Relaxed surfaces of NiGaGe (R-3m)

Miller indices refer to the conventional cell with roughly a = 4.0 Å, c = 19.4 Å. A slab's termination, or an adsorbate's site, needn't be the most stable one. Unless it was free, the lattice is the bulk crystal's, which may come from another functional.

A (01-12) slab (6 Ga, 6 Ge and 6 Ni atoms), relaxed in RPBE:
18
Lattice="4.083 0 0 0 7.0643 0 0 0 22.3506" pbc="T T F"
Ge 0 4.689 6.975
Ga 2.041 1.185 7.145
Ni 2.041 3.587 7.845
Ni 0 6.993 7.853
Ga 0 2.359 8.617
Ge 2.041 5.877 8.645
Ga 0 0.051 10.33
Ge 2.041 3.457 10.3
Ni 2.041 5.81 11.122
Ni 0 2.419 11.228
Ga 2.041 1.113 12.021
Ge 0 4.772 12.05
Ge 0 2.352 13.705
Ga 2.041 5.87 13.734
Ni 2.041 1.236 14.497
Ni 0 4.642 14.505
Ga 0 7.044 15.205
Ge 2.041 3.54 15.376

A (01-12) slab with CO added as an adsorbate (1 C, 12 Ga, 12 Ge, 12 Ni and 1 O atoms), relaxed in RPBE with the first 20 atoms held:
38
Lattice="4.083 7.0643 0 -4.083 7.0643 0 0 0 22.3506" pbc="T T F"
Ge 0 4.689 5.725
Ge 0 11.753 5.725
Ga -2.041 8.249 5.895
Ga 2.041 8.249 5.895
Ni -2.041 3.587 6.595
Ni 2.041 3.587 6.595
Ni 0 6.993 6.603
Ni 0 14.057 6.603
Ga 0 2.359 7.367
Ge -2.041 5.877 7.395
Ge 2.041 5.877 7.395
Ga 0 9.423 7.367
Ga 0 0.051 9.08
Ga 0 7.116 9.08
Ge -2.041 10.521 9.05
Ge 2.041 10.521 9.05
Ni -2.041 5.81 9.872
Ni 2.041 5.81 9.872
Ni 0 2.419 9.978
Ni 0 9.484 9.978
Ga 2.042 8.197 10.74
Ge -0.017 4.757 10.768
Ga -2.042 8.177 10.838
Ge 0.017 11.821 10.768
Ga 2.041 5.868 12.348
Ge 0.06 2.33 12.463
Ga -2.042 5.89 12.469
Ge -0.06 9.394 12.463
Ni -0.002 4.648 13.241
Ni 2.042 8.324 13.227
Ni 0.002 11.712 13.24
Ni -2.042 8.265 13.657
Ga 0.122 6.986 13.926
Ga 3.961 6.986 13.926
Ge -2.042 3.553 14.028
Ge 2.042 3.734 14.129
C -2.042 8.108 15.428
O -2.041 8.047 16.591

A (01-12) slab (12 Ga, 12 Ge and 12 Ni atoms), relaxed in RPBE with the first 20 atoms held:
36
Lattice="4.083 7.0643 0 -4.083 7.0643 0 0 0 22.3506" pbc="T T F"
Ge 0 4.689 5.725
Ge 0 11.753 5.725
Ga -2.041 8.249 5.895
Ga 2.041 8.249 5.895
Ni -2.041 3.587 6.595
Ni 2.041 3.587 6.595
Ni 0 6.993 6.603
Ni 0 14.057 6.603
Ga 0 2.359 7.367
Ge -2.041 5.877 7.395
Ge 2.041 5.877 7.395
Ga 0 9.423 7.367
Ga 0 0.051 9.08
Ga 0 7.116 9.08
Ge -2.041 10.521 9.05
Ge 2.041 10.521 9.05
Ni -2.041 5.81 9.872
Ni 2.041 5.81 9.872
Ni 0 2.419 9.978
Ni 0 9.484 9.978
Ge 0.001 4.77 10.799
Ga -2.042 8.171 10.765
Ga 2.042 8.171 10.761
Ge -0.001 11.834 10.799
Ge 0 2.354 12.448
Ge 0 9.418 12.448
Ga -2.042 5.878 12.478
Ga 2.041 5.881 12.482
Ni -2.042 8.315 13.241
Ni 2.042 8.315 13.236
Ni 0.001 4.648 13.254
Ni -0.001 11.712 13.254
Ga -0.002 7.055 13.961
Ga 0.002 14.119 13.961
Ge -2.042 3.56 14.115
Ge 2.042 3.557 14.116
